Relaxed structures: I-42m Cu2ZnGeS4(001) on Cm AlGa3N4(010) [wurtzite (11-20)]

2 cells of Cu2ZnGeS4(001) on 1 of AlGa3N4(010), with [010] along [001]; the film is strained by +4.0% and −2.4% in the plane and −0.9% along its normal. The learned potential PET-MAD placed the film on the substrate, for up to three pairs of terminations. DFT then relaxed up to 6 Å on each side of the interface, with the rest of the substrate held and the rest of the film rigid, and the same atoms of each slab alone.

The strained slab of I-42m Cu2ZnGeS4(001) alone (20 Cu, 10 Ge, 40 S and 10 Zn atoms), relaxed in r2SCAN+rVV10:
80
Lattice="5.4754 0 0 0.0009 10.2742 0 0 0 38.4" pbc="T T F"
Cu 1.793 1.946 7.036
Cu 1.791 7.083 7.036
S 0.346 0.449 7.332
S 3.241 3.443 7.333
S 0.344 5.586 7.333
S 3.239 8.58 7.332
Zn 4.53 1.945 8.671
Ge 1.792 4.514 8.71
Zn 4.529 7.083 8.671
Ge 1.792 9.651 8.712
S 3.107 0.638 10.054
S 0.477 3.253 10.054
S 3.107 5.774 10.054
S 0.476 8.389 10.054
Cu 4.53 4.513 11.31
Cu 4.53 9.65 11.311
Cu 1.791 1.945 11.36
Cu 1.792 7.082 11.36
S 0.373 0.702 12.621
S 3.205 3.192 12.621
S 0.374 5.839 12.621
S 3.206 8.329 12.621
Ge 4.522 1.943 13.957
Zn 1.786 4.511 13.955
Ge 4.523 7.08 13.957
Zn 1.786 9.648 13.955
S 3.201 0.697 15.293
S 0.371 3.187 15.294
S 3.201 5.834 15.293
S 0.371 8.325 15.294
Cu 1.79 1.948 16.57
Cu 4.525 4.515 16.584
Cu 1.791 7.085 16.57
Cu 4.526 9.652 16.584
S 0.467 0.624 17.863
S 3.111 3.271 17.864
S 0.468 5.761 17.863
S 3.112 8.408 17.864
Zn 4.524 1.943 19.198
Ge 1.785 4.512 19.2
Zn 4.524 7.08 19.198
Ge 1.785 9.649 19.2
S 3.108 0.619 20.537
S 0.463 3.265 20.536
S 3.109 5.756 20.537
S 0.464 8.402 20.536
Cu 1.787 1.946 21.827
Cu 4.528 4.517 21.812
Cu 1.788 7.083 21.827
Cu 4.529 9.654 21.812
S 0.373 0.702 23.106
S 3.205 3.192 23.106
S 0.374 5.839 23.106
S 3.206 8.329 23.106
Ge 4.522 1.943 24.442
Zn 1.786 4.511 24.44
Ge 4.523 7.08 24.442
Zn 1.786 9.648 24.44
S 3.201 0.697 25.778
S 0.371 3.187 25.779
S 3.201 5.834 25.778
S 0.371 8.325 25.779
Cu 1.792 1.95 27.04
Cu 1.793 7.087 27.04
Cu 4.527 4.517 27.093
Cu 4.528 9.654 27.093
S 0.476 0.641 28.343
S 3.108 3.25 28.347
S 0.477 5.778 28.343
S 3.109 8.387 28.347
Zn 4.528 1.941 29.734
Ge 1.787 4.511 29.689
Zn 4.529 7.078 29.734
Ge 1.788 9.648 29.689
S 3.235 0.443 31.059
S 0.348 3.435 31.058
S 3.236 5.58 31.059
S 0.349 8.572 31.058
Cu 1.788 1.936 31.345
Cu 1.788 7.073 31.345
